Relaxed structures: amorphous Ga8In7Te85

A learned potential made each cell by melting and quenching, and DFT then relaxed it at 0 K.

A cell of the glass, with its volume free (Ga9In7Te88), relaxed in r2SCAN+rVV10:
104
Lattice="15.4542 0 0 0 15.4542 0 0 0 15.4542" pbc="T T T"
Te 8.819 0.679 0.479
Te 12.476 3.62 0.561
Te 9.425 11.45 0.837
In 3.591 6.91 0.863
Te 9.513 4.223 1.008
Te 6.639 3.742 1.106
Te 0.859 6.166 1.105
Te 6.391 10.307 1.263
Te 13.338 11.073 1.302
Te 0.716 1.762 1.359
Te 0.735 10.852 1.528
Te 3.514 13.821 1.696
Te 10.687 7.905 1.774
Te 12.646 13.891 1.929
Te 3.836 9.398 2.056
Te 5.367 0.294 2.328
Te 5.745 5.947 2.473
Te 11.582 1.11 2.611
Te 1.177 14.753 2.868
Te 13.265 8.089 2.957
Te 13.506 5.195 3.363
Te 7.268 14.156 3.512
Te 3.514 4.128 3.851
Te 7.262 10.071 3.933
Te 10.844 12.641 3.872
Te 9.922 9.208 4.115
Te 13.709 1.968 4.186
Te 0.96 8.483 4.344
Te 11.065 5.183 4.638
Te 7.939 3.104 4.656
Te 4.384 11.474 5.019
Te 14.928 12.825 5.053
Te 1.335 2.9 5.242
Ga 1.883 0.358 5.267
In 5.295 2.627 5.445
In 1.605 11.052 5.471
Te 9.958 0.847 5.603
Ga 5.865 13.618 5.653
Te 7.544 6.946 5.841
Te 11.639 13.958 6.107
Te 4.767 7.006 6.229
Te 4.257 0.136 6.414
Te 13.281 9.914 6.459
Te 1.107 7.123 6.757
Te 12.587 2.192 6.932
Te 0.257 14.654 6.959
Te 12.323 5.542 7.102
In 5.095 9.629 7.145
Te 8.353 4.618 7.176
Te 7.83 10.253 7.336
Te 11.428 8.162 7.649
Te 7.474 12.995 7.687
Ga 15.253 9.057 7.999
Te 8.863 1.02 8.132
Te 2.284 3.724 8.189
Te 5.247 3.791 8.182
Te 1.369 11.244 8.348
Te 14.909 2.809 8.767
Te 13.177 11.949 9.017
Te 8.849 6.804 9.31
Te 5.614 1.398 9.605
Te 10.831 2.351 9.608
Te 14.668 5.605 9.64
Te 3.662 10.146 9.587
Te 10.776 10.925 10.036
Te 5.108 13.382 9.984
Te 5.791 7.084 10.173
Te 2.994 7.398 10.188
Te 12.555 0.001 10.452
Te 14.587 8.601 10.488
Te 1.712 0.275 10.829
Ga 11.957 8.672 10.868
Te 2.477 4.313 10.967
Te 10.928 6.133 10.993
Ga 3.66 1.988 11.318
Te 14.319 13.205 11.301
Te 8.722 14.986 11.397
Te 7.942 10.514 11.555
Te 13.499 2.321 11.753
Ga 7.018 12.976 11.775
Te 3.218 13.799 12.069
Te 7.619 3.638 12.331
Te 14.337 5.435 12.642
Ga 5.924 7.699 12.739
Te 4.882 10.082 13.033
Te 10.563 13.617 13.01
Te 2.142 9.459 13.158
In 7.238 0.878 13.55
Te 12.098 9.11 13.55
Te 11.368 2.447 13.629
In 9.721 5.195 13.623
Te 4.057 6.017 13.676
Te 4.421 1.712 13.864
In 9.365 9.899 13.927
Te 13.379 11.96 13.927
Ga 5.703 4.032 14.05
Te 6.306 13.514 14.238
Te 7.966 7.42 14.413
Te 0.864 0.301 14.504
Te 1.625 11.795 14.539
Te 13.67 14.771 14.53
Te 0.606 4.224 14.654
Te 12.304 6.281 14.859
Ga 8.854 13.628 15.002

A cell of the glass, with its volume free (Ga7In7Te83), relaxed in r2SCAN+rVV10:
97
Lattice="15.126 0 0 0 15.126 0 0 0 15.126" pbc="T T T"
Ga 2.36 4.478 0.281
Te 0.138 10.242 0.267
Te 9.214 1.248 0.499
Te 4.094 8.573 0.519
Te 4.443 1.356 0.742
Te 11.859 7.651 0.766
Te 9.649 13.676 0.762
Te 0.313 6.037 0.884
Te 2.976 12.844 0.946
Te 12.863 13.189 1.17
Te 13.523 2.78 2.031
Te 3.97 4.603 2.374
Te 8.399 5.548 2.396
Te 4.794 11.272 2.515
Te 3.213 7.254 2.721
Te 1.331 13.972 2.93
In 12.805 0.25 2.992
Te 6.395 13.451 3.087
Te 8.797 9.664 3.218
Te 2.507 1.336 3.578
Te 6.594 1.904 3.667
Te 12.598 9.45 3.698
Ga 0.183 2.493 3.938
Te 7.027 7.532 3.861
Te 10.104 14.999 3.894
Te 11.435 11.97 3.958
Te 10.599 5.845 4.16
Te 10.54 2.8 4.286
Te 0.01 10.333 4.28
Te 0.686 4.955 4.798
Te 5.303 14.925 5.188
Te 8.059 11.206 5.498
Te 13.954 0.903 5.605
Te 2.713 12.559 5.622
Te 8.262 2.708 5.873
Te 2.725 8.469 5.882
Te 5.385 5.067 6.142
Te 5.522 9.484 6.095
Te 8.961 6.623 6.282
Te 13.384 4.874 6.445
Ga 11.391 12.402 6.587
In 2.733 5.645 6.733
In 0.675 14.188 6.686
Ga 14.627 10.297 6.843
Te 10.058 14.627 6.799
Te 5.078 2.609 7.502
Te 6.294 13.364 7.538
Te 12.677 8.567 7.58
Te 9.886 10.448 7.568
Te 13.712 12.51 7.914
Te 10.819 5.469 8.209
Te 14.618 6.601 8.209
Te 1.661 9.599 8.209
Te 3.797 12.005 8.184
Te 10.225 2.79 8.447
Te 6.483 8.219 8.403
Te 0.78 2.61 8.533
Te 1.705 0.097 9.185
Te 3.075 5.977 9.55
Te 9.214 13.898 9.591
Ga 4.876 3.962 9.74
Te 4.645 0.218 9.843
Te 13.141 0.343 10.033
Te 7.212 10.429 10.069
Te 7.449 4.515 10.208
Te 11.89 9.681 10.273
Te 12.372 2.95 10.648
In 1.628 3.875 11.034
Te 9.542 8.135 11.022
Te 0.276 10.834 10.961
Te 11.388 13.856 11.351
Te 7.222 0.054 11.578
Te 10.791 5.745 11.648
Te 3.99 2.322 11.66
Te 6.624 6.876 11.722
Te 2.783 9.924 11.814
Te 14.454 7.453 12.282
In 7.981 2.732 12.405
Te 6.184 9.776 12.594
Te 14.631 3 12.784
Te 4.164 12.248 12.925
Te 3.23 5.486 13.13
Te 11.691 10.767 13.115
Te 2.086 14.091 13.102
Te 10.612 2.042 13.239
In 0.024 12.247 13.407
Ga 14.113 5.372 13.857
In 1.725 7.984 14.035
Te 13.532 14.515 13.982
Te 8.047 12.15 14.06
Te 5.767 14.786 14.089
Ga 13.345 8.962 14.155
Te 7.707 6.316 14.276
Te 11.461 5.276 14.446
Te 6.583 3.799 14.664
Te 1.798 1.994 14.881
Te 9.652 10.04 14.952

A cell of the glass, with its volume free (Ga9In7Te87), relaxed in r2SCAN+rVV10:
103
Lattice="15.5812 0 0 0 15.5812 0 0 0 15.5812" pbc="T T T"
Te 1.584 6.995 0.01
Te 4.543 9.797 0.229
Te 12.512 10.433 0.624
Te 3.889 13.965 0.673
Ga 14.409 4.034 0.878
Te 2.654 4.552 0.878
Te 9.006 6.291 1.109
Te 8.054 12.736 1.122
Te 6.88 2.58 1.401
Te 15.101 12.561 1.673
Te 12.054 3.396 1.789
In 5.329 11.814 1.986
Te 0.16 9.785 2.135
Te 10.182 10.272 2.169
Te 3.908 1.752 2.5
Ga 7.331 4.904 2.553
Te 11.576 6.008 2.563
Te 1.145 1.016 2.73
Te 5.054 6.556 2.672
Te 0.679 4.084 2.801
Te 1.786 13.658 2.86
Te 7.934 14.918 2.896
Te 2.554 9.615 3.366
Te 6.771 8.68 3.557
Te 12.263 13.513 3.927
Te 4.668 12.622 4.607
Te 13.96 2.117 4.845
Ga 10.228 5.954 4.816
Te 9.764 1.843 4.927
Te 4.637 2.881 4.916
Te 3.745 5.506 4.923
Te 8.048 4.608 5.041
Te 13.568 8.601 5.003
Ga 6.947 13.836 5.058
Te 9.77 8.576 5.227
Te 14.239 5.861 5.3
Te 14.618 14.224 5.404
Te 10.574 14.803 5.723
In 5.947 10.243 5.84
Te 2.071 8.528 5.921
Te 8.337 11.823 6.056
Te 1.919 0.165 6.216
Te 0.101 11.79 6.235
Ga 11.833 2.703 6.284
Te 0.488 2.539 6.648
Te 6.432 0.212 6.766
Te 11.932 5.326 6.769
Te 7.753 7.922 7.142
Te 11.936 8.932 7.193
Te 3.792 9.955 7.617
In 12.88 14.962 7.679
Te 9.01 0.926 8.4
Ga 5.006 14.638 8.607
In 14.338 11.342 8.662
Te 11.768 12.563 8.665
Te 2.403 14.591 8.658
Te 11.805 1.863 8.804
Te 8.958 4.402 8.838
Te 2.879 6.639 8.828
Te 8.369 12.452 8.996
Te 14.554 8.566 9.093
Te 6.24 4.737 9.181
Te 9.128 8.999 9.255
Te 5.632 12.192 9.403
Te 2.172 4.035 9.531
Te 15.013 4.076 9.581
Te 14.662 15.333 10.027
Te 10.359 6.494 10.07
Te 5.59 0.308 10.884
Ga 8.229 0.311 10.94
Te 15.425 12.796 10.866
Te 1.962 8.118 10.963
Ga 6.086 2.943 11.108
Te 6.115 8.132 11.179
Te 11.755 14.508 11.157
Te 13.192 7.772 11.609
Te 11.346 10.323 11.59
Te 9.075 13.548 11.827
Te 14.751 5.269 12.138
Te 3.264 11.966 12.256
Te 8.458 2.646 12.352
Te 2.046 0.18 12.517
Te 7.262 10.309 12.542
Te 8.807 6.598 12.582
In 13.224 12.214 12.683
Te 3.974 7.426 12.82
Te 13.135 2.797 13.006
Te 4.199 3.635 12.967
Te 15.185 10.12 13.461
Te 11.534 0.323 13.73
Ga 5.213 11.371 13.846
Te 11.364 6.5 13.922
In 10.902 9.278 14.15
Te 0.295 14.67 14.249
Te 3.918 1.183 14.34
In 6.707 3.729 14.458
Te 1.523 11.956 14.454
Te 15.298 2.383 14.63
Te 6.328 13.724 14.553
Te 6.725 6.519 14.804
Te 12.194 13.401 15.067
Te 8.403 9.843 15.279
Te 14.436 6.452 15.368

A cell of the glass, with its volume free (Ga7In7Te83), relaxed in r2SCAN+rVV10:
97
Lattice="15.1805 0 0 0 15.1805 0 0 0 15.1805" pbc="T T T"
Te 5.869 0.641 0.099
Te 4.387 4.706 0.123
Te 12.025 1.06 0.233
In 7.123 4.87 0.249
Te 13.687 9.044 0.205
Te 14.577 6.263 0.418
Te 8.181 2.189 0.481
Ga 3.901 11.676 0.899
Te 10.687 6.742 1.236
Te 0.976 1.786 1.293
Ga 14.221 0.029 1.358
Ga 9.622 9.2 1.379
Te 9.645 13.708 1.534
Te 6.362 11.868 1.797
Te 1.992 7.861 2.026
Te 7.082 8.857 1.966
Te 11.774 2.99 2.186
In 12.087 12.322 2.336
Te 8 6.161 2.641
Te 4.36 2.027 2.73
Te 14.994 10.939 2.702
Te 2.196 12.72 2.711
Te 0.054 3.677 3.088
Te 10.748 10.154 3.608
In 11.899 7.481 3.73
Te 13.494 14.324 3.778
Te 8.781 14.953 3.81
Te 6.557 3.026 3.889
Te 5.269 5.903 3.863
Te 4.373 14.614 3.851
Te 3.826 8.455 4.025
In 11.327 0.925 4.082
Te 14.685 7.154 4.109
Te 2.366 4.118 4.661
Te 3.613 11.734 5.133
Te 9.799 4.11 5.295
Te 6.673 9.686 5.399
Te 15.157 10.223 5.376
Te 10.882 6.458 6.199
Te 6.917 6.96 6.374
Te 1.285 12.54 6.416
Te 0.315 1.523 6.463
Te 13.627 3.623 6.493
Te 0.744 5.661 6.512
Te 6.497 14.628 6.603
Te 10.35 12.672 6.73
Te 11.342 1.628 6.816
Te 3.801 0.267 7.177
Te 7.62 3.902 7.163
Te 11.45 10.275 7.507
Te 5.318 10.81 7.548
Te 12.681 14.312 7.744
Te 4.553 5.139 7.892
Te 14.153 7.368 8.547
Te 3.041 9.21 8.635
Te 2.119 4.057 8.854
Te 15.039 0.558 9.005
Te 14.11 11.563 8.977
Te 7.544 14.969 9.088
Te 7.338 7.86 9.181
Ga 4.749 7.374 9.389
Te 9.175 3.915 9.474
Te 13.659 3.226 9.72
Te 3.709 0.137 9.899
Te 12.279 5.839 9.915
Te 3.299 12.494 9.981
Te 10.559 9.771 10.083
Te 10.92 14.575 10.1
Te 6.915 12.448 10.3
Te 0.822 8.125 10.57
In 7.117 5.377 10.927
Te 0.613 12.567 11.009
In 2.059 5.587 11.216
Te 13.009 10.268 11.348
Te 6.35 2.639 11.724
Te 4.585 6.623 11.885
Te 12.962 14.801 11.952
Te 6.051 10.043 12.387
Ga 3.833 11.413 12.401
Te 13.293 2.362 12.486
Te 10.497 4.072 12.804
Te 6.787 14.072 12.777
Te 9.518 14.919 12.773
Te 2.327 1.826 12.865
Te 13.687 5.966 12.9
Ga 8.634 2.229 12.992
Te 1.781 9.951 13.179
Te 8.573 6.164 13.304
Te 11.945 8.164 13.305
Te 1.215 4.288 13.555
Ga 4.666 2.609 13.769
Te 3.661 13.432 14.091
Te 9.85 10.561 14.332
In 7.27 11.651 14.333
Te 12.713 12.087 14.737
Te 0.019 13.36 14.986
Te 3.64 9.113 15.17

A cell of the glass, with its volume free (Ga9In7Te87), relaxed in r2SCAN+rVV10:
103
Lattice="15.4316 0 0 0 15.4316 0 0 0 15.4316" pbc="T T T"
Te 12.675 9.439 0.007
Te 9.578 15.361 0.038
Te 3.047 3.439 0.09
In 5.522 12.029 0.179
Te 5.016 14.885 0.3
Te 10.283 5.522 0.431
Ga 7.289 0.206 1.37
Te 5.129 6.541 1.591
Te 7.23 2.817 1.721
Te 1.591 9.366 1.8
Te 1.114 13.803 1.901
Te 10.245 9.105 1.964
In 10.612 1.462 2.283
Te 15.036 3.651 2.293
In 12.437 12.678 2.3
Te 13.108 0.071 2.487
Te 0.904 6.084 2.451
Te 4.986 10.538 2.455
Te 11.443 4.262 2.737
Te 9.728 11.879 2.754
Te 1.758 2.186 3.139
Te 7.389 6.019 3.159
Te 14.505 8.582 3.151
Te 7.98 14.376 3.602
Te 4.285 12.978 3.799
Te 8.056 8.6 3.887
Te 1.304 12.064 4.114
Te 5.038 1.574 4.215
Te 13.922 11.19 4.272
Te 9.007 1.449 4.645
Te 3.679 3.932 4.714
Te 3.545 7.602 4.666
Te 9.889 4.393 5.034
Ga 13.201 0.369 5.065
Te 12.727 7.303 5.336
Te 10.771 9.324 5.697
Te 13.025 2.833 5.828
Te 3.416 15.34 5.843
Te 0.13 1.471 5.85
In 6.001 12.526 6.047
Te 0.355 5.321 6.248
Te 12.4 13.741 6.336
Te 5.951 4.71 6.539
Te 5.63 7.624 6.505
Te 8.637 11.817 6.63
Ga 1.853 7.37 6.702
Te 4.329 10.467 7.028
Te 0.604 9.544 7.334
Te 10.158 0.554 7.601
Ga 13.802 8.326 7.563
Te 1.678 13.287 7.813
Te 5.514 14.795 7.813
Te 12.118 10.456 7.946
Te 8.487 2.537 8.622
Te 0.155 0.333 8.651
Te 8.756 8.156 8.723
Ga 13.339 14.302 8.722
In 0.828 4.296 8.797
Ga 7.904 10.673 8.841
Te 10.414 4.507 8.925
Ga 4.671 4.753 8.872
Te 3.477 7.163 8.887
Te 3.123 2.653 9.08
Te 13.009 6.791 9.506
Te 14.04 2.75 9.63
Te 5.371 10.599 9.576
Ga 11.227 8.676 9.736
Te 3.417 14.004 9.785
Te 11.459 0.08 10.074
Te 14.275 12.257 10.13
Te 7.509 14.412 10.231
Te 1.271 6.486 10.554
Te 6.308 4.834 10.933
Te 8.591 11.996 11.075
In 7.673 7.235 11.151
Te 11.625 12.438 11.256
Te 0.801 14.437 11.458
Te 10.991 4.399 11.645
Ga 15.084 2.423 12.01
Te 2.505 10.118 12.02
Te 2.211 1.583 12.09
Te 11.176 9.778 12.108
Te 6.594 1.872 12.351
Te 6.388 9.368 12.601
Te 9.93 6.73 12.83
Te 2.431 4.87 12.899
Te 6.099 14.593 12.857
Te 15.394 9.597 13.05
Te 13.863 0.463 13.255
Te 4.144 7.825 13.257
Te 15.15 4.621 13.446
Te 9.81 2.09 13.506
Te 3.387 12.212 13.654
Te 6.156 5.941 14.506
Te 12.397 2.527 14.559
In 5.78 3.06 14.776
Te 8.256 11.829 14.829
Te 1.403 1.26 14.894
Te 12.929 12.562 14.969
Te 0.766 7.749 15.139
Te 8.331 9.11 15.128
Te 0.358 12.275 15.158
Te 12.786 6.581 15.34

A cell of the glass, with its volume free (Ga7In7Te83), relaxed in r2SCAN+rVV10:
97
Lattice="15.0998 0 0 0 15.0998 0 0 0 15.0998" pbc="T T T"
In 6.036 8.589 0.23
Te 5.211 11.358 0.184
Te 7.039 0.078 0.26
Te 11.024 5.136 0.376
Ga 3.967 2.906 0.616
Te 8.943 8.994 0.675
Te 9.13 12.09 0.686
Te 0.248 5.171 0.911
Te 8.432 6.03 0.853
Te 12.53 7.397 1.075
Te 9.819 1.14 1.292
In 11.455 13.702 1.861
Te 3.244 0.895 2.092
Te 1.982 7.968 2.055
Te 1.622 12.542 2.054
Te 4.717 4.768 2.297
Ga 5.704 0.182 2.528
Te 12.097 2.582 2.533
Te 13.095 10.158 2.8
Te 7.667 4.012 3.083
Te 3.558 10.053 3.082
Te 5.675 8.037 3.197
Te 0.493 3.757 3.293
Te 8.022 9.48 3.536
Te 6.176 12.873 3.48
Te 13.273 0.157 3.647
Te 10.74 11.842 3.888
Te 14.85 11.872 4.098
Te 10.277 3.617 4.433
Te 6.624 1.681 4.54
In 4.045 3.002 4.509
Te 14.605 7.818 4.508
Te 12.35 6.086 4.607
Te 9.091 14.131 4.641
Te 1.376 5.683 5.109
Te 2.278 14.172 5.227
Te 4.686 12.799 5.835
Te 11.491 15.05 5.945
Te 2.105 1.694 6.126
Te 7.02 10.328 6.223
Te 8.697 5.953 6.564
Ga 11.107 6.954 6.744
Te 10.601 9.562 6.735
Te 4.72 4.849 6.76
Te 13.142 2.731 6.892
Te 5.173 8.536 7.133
Te 13.044 10.932 7.224
Te 1.357 8.079 7.539
Te 8.452 12.994 7.543
Te 5.971 0.85 7.702
Te 14.342 0.4 7.985
Te 0.11 4.37 8.043
Te 2.954 10.367 7.967
Te 8.804 2.371 8.079
Te 0.673 12.413 8.51
Ga 4.993 3.119 8.644
Te 10.006 14.983 8.709
Te 12.385 6.575 9.132
Te 2.602 6.211 9.215
In 7.928 6.216 9.196
Te 3.414 13.745 9.2
In 13.774 9.118 9.276
Te 11.249 3.115 9.439
In 9.785 9.73 9.526
Te 7.484 11.287 9.672
Te 6.028 8.052 10.074
Te 6.012 14.61 10.208
Te 7.036 3.736 10.335
Te 3.164 2.917 10.541
Te 14.409 0.927 10.706
Te 14.311 3.723 10.653
Te 11.992 11.085 10.671
Te 10.157 7.156 10.816
Te 0.109 12.576 11.259
Te 0.571 9.27 11.372
Te 1.183 6.558 11.607
Ga 2.688 12.911 11.588
Te 3.7 10.439 11.687
In 4.567 1.076 12.139
Te 10.123 3.313 12.081
Te 5.078 5.016 12.154
Te 9.504 0.528 12.321
Te 6.349 11.506 12.601
Te 6.975 7.184 12.748
Te 9.23 12.445 13.035
Te 11.556 10.264 13.299
Te 12.844 2.777 13.713
Te 13.646 8.216 13.728
Te 3.175 14.344 13.663
Te 6.112 2.572 14.084
Ga 11.297 0.703 14.171
Ga 3.046 10.213 14.223
Te 1.799 3.545 14.274
Te 13.061 13.868 14.582
Te 14.948 1.048 14.743
Te 3.297 7.588 14.69
Te 0.685 11.087 14.987
